Relaxed structures: In0.0625Ga0.9375As0.6875P0.3125/In0.125Al0.875P on GaAs(001)

Each layer is strained to the substrate's lattice, and an alloy is one quasirandom cell.

A superlattice of the two layers (Al20As15Ga22In6P33), relaxed in r2SCAN:
96
Lattice="7.9917 0 0 0 7.9917 0 0 0 32.8359" pbc="T T T"
Ga 0.028 4.031 0.711
In 0.059 7.956 0.725
Ga 3.964 4.014 0.786
Ga 3.928 7.972 0.783
As 6.014 4.01 2.13
As 1.974 4.028 2.2
P 2.07 7.965 2.24
As 5.919 7.982 2.188
Ga 1.965 1.956 3.539
Ga 6.034 2.01 3.54
Ga 2.005 6.04 3.611
Ga 5.989 5.986 3.585
As 4.004 1.997 4.904
P 7.988 1.981 4.893
P 4.008 6.002 4.918
P 7.98 6.012 4.907
Ga 7.942 0 6.248
Ga 3.997 4.043 6.234
Ga 7.99 3.996 6.203
Ga 4.046 7.952 6.282
As 2.003 4.004 7.616
As 5.987 4.002 7.626
As 1.99 7.986 7.63
P 6.001 7.986 7.637
Ga 2.009 2.006 9.02
Ga 5.978 1.953 8.993
Ga 2.002 5.988 9.032
Ga 5.986 6.038 9.005
As 3.998 1.968 10.45
As 7.983 2.064 10.382
As 7.985 5.929 10.39
As 3.997 6.025 10.456
Ga 4.007 3.992 11.821
Ga 3.953 0.005 11.936
Ga 7.979 3.998 11.852
In 0.037 7.991 11.933
As 2.016 3.993 13.232
As 5.976 4 13.267
P 2.089 0.003 13.388
As 5.904 7.989 13.403
Ga 2.001 1.998 14.678
Ga 5.997 2.038 14.73
Ga 2.038 5.994 14.668
Ga 5.958 5.955 14.749
P 0.017 2.095 15.996
P 0.033 5.897 15.952
As 3.984 2.014 16.138
P 3.963 5.975 16.085
Al 0.035 4.02 17.391
In 0.028 7.971 17.394
Al 3.968 4.06 17.481
Al 3.973 7.925 17.457
P 6.019 4.109 18.695
P 1.981 4.007 18.812
P 5.913 7.879 18.783
P 2.083 7.982 18.885
In 5.985 2.018 20.136
Al 2.011 2.01 20.159
Al 2.001 5.981 20.176
Al 5.996 5.975 20.161
P 0 5.992 21.494
P 4.001 5.979 21.494
P 0.095 1.996 21.554
P 3.904 2.005 21.571
Al 0.016 4.005 22.836
Al 3.985 4.007 22.833
Al 0.015 7.98 22.836
Al 3.984 7.975 22.834
P 5.996 0.001 24.144
P 5.985 3.992 24.127
P 2.011 4.003 24.151
P 1.998 7.982 24.168
Al 2.012 2.008 25.468
Al 5.982 2.007 25.462
Al 2.01 5.982 25.461
Al 5.982 5.982 25.454
P 7.991 2.089 26.747
P 0.008 5.9 26.722
P 3.999 1.987 26.812
P 3.987 6.003 26.787
Al 0.013 4.01 28.141
Al 3.988 4.008 28.102
Al 3.982 7.976 28.146
In 0.018 7.977 28.163
P 5.972 4.09 29.404
P 2.027 3.995 29.467
P 5.886 7.895 29.529
P 2.108 0.003 29.605
Al 2.039 5.954 30.846
Al 2.038 2.039 30.859
In 5.948 2.032 30.885
Al 5.946 5.957 30.866
P 0.007 5.897 32.087
P 0.109 2.096 32.203
P 3.88 2.011 32.344
P 3.978 5.975 32.25
